Relaxed structures: Fm-3m Rb2TeCl6(111) on Fd-3m Ge(111)

1 cell of Rb2TeCl6(111) on 3 of Ge(111), with [10-1] along [1-21]; the film is strained by −3.4% and −3.4% in the plane and +2.4% along its normal. The learned potential PET-MAD placed the film on the substrate, for up to three pairs of terminations. DFT then relaxed up to 6 Å on each side of the interface, with the rest of the substrate held and the rest of the film rigid, and the same atoms of each slab alone.

The interface (24 Cl, 42 Ge, 3 H, 8 Rb and 4 Te atoms), relaxed in r2SCAN+rVV10:
81
Lattice="0 6.9296 0 -6.0012 -3.4648 0 0 0 60.48" pbc="T T F"
H -5.991 1.156 7.081
H -1.99 1.156 7.081
H -3.99 4.621 7.081
Ge -5.992 1.157 8.623
Ge -1.992 1.157 8.623
Ge -3.992 4.622 8.623
Ge -5.993 -1.153 9.402
Ge -3.993 2.312 9.402
Ge -1.992 5.776 9.402
Ge -5.994 -1.154 11.847
Ge -3.993 2.311 11.847
Ge -1.993 5.775 11.847
Ge -3.994 0.001 12.669
Ge -5.994 3.465 12.669
Ge -1.993 3.465 12.669
Ge -4.001 0 15.118
Ge 0 0 15.118
Ge -2 3.465 15.118
Ge -4.001 -2.31 15.935
Ge -2 1.155 15.935
Ge 0 4.62 15.935
Ge -4.001 -2.31 18.385
Ge -2 1.155 18.385
Ge 0 4.62 18.385
Ge -2 -1.155 19.202
Ge -4.001 2.31 19.202
Ge 0 2.31 19.202
Ge -2 -1.155 21.652
Ge -4.001 2.31 21.652
Ge 0 2.31 21.652
Ge -4.001 0 22.468
Ge 0 0 22.468
Ge -2 3.465 22.468
Ge -3.996 -0.026 24.922
Ge -5.999 3.448 24.923
Ge -1.988 3.454 24.923
Ge -5.993 1.148 25.739
Ge -2.004 1.129 25.728
Ge -3.984 4.594 25.745
Ge -5.868 1.2 28.219
Ge -2.128 1.199 28.204
Ge -3.986 4.443 28.228
Ge -1.987 5.745 28.662
Ge -5.999 -1.187 28.783
Ge -3.998 2.284 29.449
Cl -5.995 -1.194 31.056
Rb -2.978 0.478 32.438
Cl -3.083 4.047 32.586
Cl -0.014 5.832 32.59
Te -0.891 3.802 33.803
Cl -4.811 0.223 35.245
Cl -1.833 1.935 35.233
Rb -4.836 3.691 35.59
Cl -1.846 5.425 35.644
Cl -3.861 -1.417 38.429
Cl -0.896 0.259 38.429
Cl -3.831 1.988 38.428
Rb -0.862 3.742 38.417
Te -4.862 3.741 39.933
Cl -5.895 -1.437 41.436
Rb -2.862 0.277 41.449
Cl -5.864 1.969 41.435
Cl -2.824 3.76 41.434
Cl -4.897 0.259 44.424
Cl -1.86 2.048 44.424
Rb -4.863 3.742 44.412
Cl -1.831 5.453 44.423
Te -2.862 0.276 45.927
Cl -3.863 -1.496 47.43
Cl -0.824 0.295 47.428
Cl -3.894 2.028 47.43
Rb -0.862 3.742 47.443
Rb -2.865 0.274 50.346
Cl -5.842 -1.476 50.426
Cl -5.86 2.035 50.431
Cl -2.889 3.727 50.431
Te -0.862 3.736 51.978
Rb -4.866 3.738 53.212
Cl -4.802 0.287 53.44
Cl -1.887 1.939 53.429
Cl -1.91 5.515 53.432

The strained slab of Fm-3m Rb2TeCl6(111) alone (24 Cl, 8 Rb and 4 Te atoms), relaxed in r2SCAN+rVV10:
36
Lattice="0 6.9296 0 -6.0012 -3.4648 0 0 0 34.56" pbc="T T F"
Cl -5.662 -1.804 6.769
Cl -5.687 1.772 6.782
Cl -2.769 3.427 6.777
Rb -2.707 -0.024 6.999
Te -0.704 3.438 8.232
Cl -4.678 -0.016 9.781
Cl -1.709 1.675 9.781
Cl -1.727 5.186 9.781
Rb -4.706 3.439 9.862
Cl -3.706 -1.719 12.78
Cl -0.741 -0.043 12.78
Cl -3.676 1.686 12.779
Rb -0.707 3.44 12.768
Te -4.707 3.438 14.284
Cl -5.739 -1.739 15.787
Rb -2.707 -0.025 15.8
Cl -5.709 1.667 15.787
Cl -2.669 3.458 15.785
Cl -4.742 -0.043 18.775
Cl -1.705 1.746 18.775
Rb -4.708 3.44 18.763
Cl -1.676 5.151 18.774
Te -2.706 -0.026 20.279
Cl -3.708 -1.798 21.781
Cl -0.669 -0.007 21.78
Cl -3.739 1.726 21.782
Rb -0.706 3.439 21.795
Rb -2.71 -0.028 24.698
Cl -5.686 -1.778 24.777
Cl -5.705 1.733 24.782
Cl -2.734 3.425 24.782
Te -0.707 3.434 26.33
Rb -4.711 3.436 27.563
Cl -4.647 -0.015 27.791
Cl -1.732 1.637 27.78
Cl -1.755 5.213 27.784
